Relaxed point defects in PbNi37O38 (R-3)

Each is one defect in a periodic cell, named by the atoms that it adds and removes. Nearby atoms may have rearranged, and its site needn't be the most stable one. Unless it was free, the lattice is the bulk crystal's, which may come from another functional.

One Ni vacancy (Ni36O38Pb, net moment 4 μB), relaxed in r2SCAN+U:
75
Lattice="6.4982 3.7517 4.862 -6.4982 3.7517 4.862 0 -7.5034 4.862" pbc="T T T"
Ni 1.074 -1.42 2.485
Ni -1.73 -0.224 2.479
Ni 0.666 1.626 2.516
O -2.688 1.111 3.571
O 0.32 -2.964 3.668
O -0.001 -0.013 3.657
O 2.396 1.785 3.661
Ni -0.363 -4.489 4.882
Ni 2.045 -2.761 4.866
Ni -0.702 -1.566 4.874
Ni -3.431 -0.32 4.865
Ni 1.692 0.194 4.87
Ni -1.098 1.416 4.876
Ni 4.055 1.926 4.864
Ni 1.349 3.157 4.876
Pb -6.373 3.689 4.865
O -4.116 -1.967 6.047
O -1.037 -6.118 6.063
O 1.351 -4.337 6.077
O -1.38 -3.164 6.078
O 3.747 -2.577 6.084
O 1.015 -1.386 6.083
O -1.718 -0.18 6.071
O 3.416 0.376 6.088
O -4.517 0.922 6.147
O 0.694 1.567 6.075
O 5.799 2.111 6.11
O 3.084 3.338 6.062
O 0.355 4.537 6.053
O -1.948 2.791 6.162
O -4.808 4.072 6.227
Ni -2.756 1.228 7.231
Ni 3.039 -4.156 7.276
Ni 0.314 -2.951 7.301
Ni -2.399 -1.741 7.276
Ni 2.715 -1.194 7.293
Ni -5.12 -0.579 7.279
Ni -0.013 0.008 7.29
Ni 5.111 0.55 7.326
Ni 2.39 1.763 7.298
Ni -0.321 2.957 7.296
Ni -3.043 4.11 7.277
Ni 2.098 4.723 7.305
Ni -2.122 -4.717 7.387
O -3.077 -3.232 8.428
O 0.93 6.054 8.359
O -0.369 -4.527 8.518
O 4.769 -3.95 8.505
O 2.044 -2.775 8.503
O -5.809 -2.136 8.476
O -0.685 -1.572 8.51
O 4.443 -1.013 8.512
O -3.426 -0.362 8.518
O 1.709 0.185 8.507
O -1.026 1.377 8.519
O 4.097 1.948 8.512
O -3.76 2.572 8.525
O 1.383 3.149 8.503
O -1.372 4.35 8.534
Ni -1.434 -3.197 9.719
Ni 3.717 -2.561 9.727
Ni -4.04 -1.948 9.714
Ni 1.008 -1.392 9.717
Ni -1.712 -0.189 9.699
Ni 3.413 0.402 9.727
Ni 0.686 1.57 9.712
Ni -2.057 2.754 9.714
Ni 0.381 4.469 9.722
O -2.41 -1.768 10.938
O 2.738 -1.193 10.929
O -0.005 0.007 10.934
O -0.364 2.947 10.94
Ni -0.715 -1.627 12.072
Ni 1.767 0.195 12.1
Ni -1.053 1.391 12.101
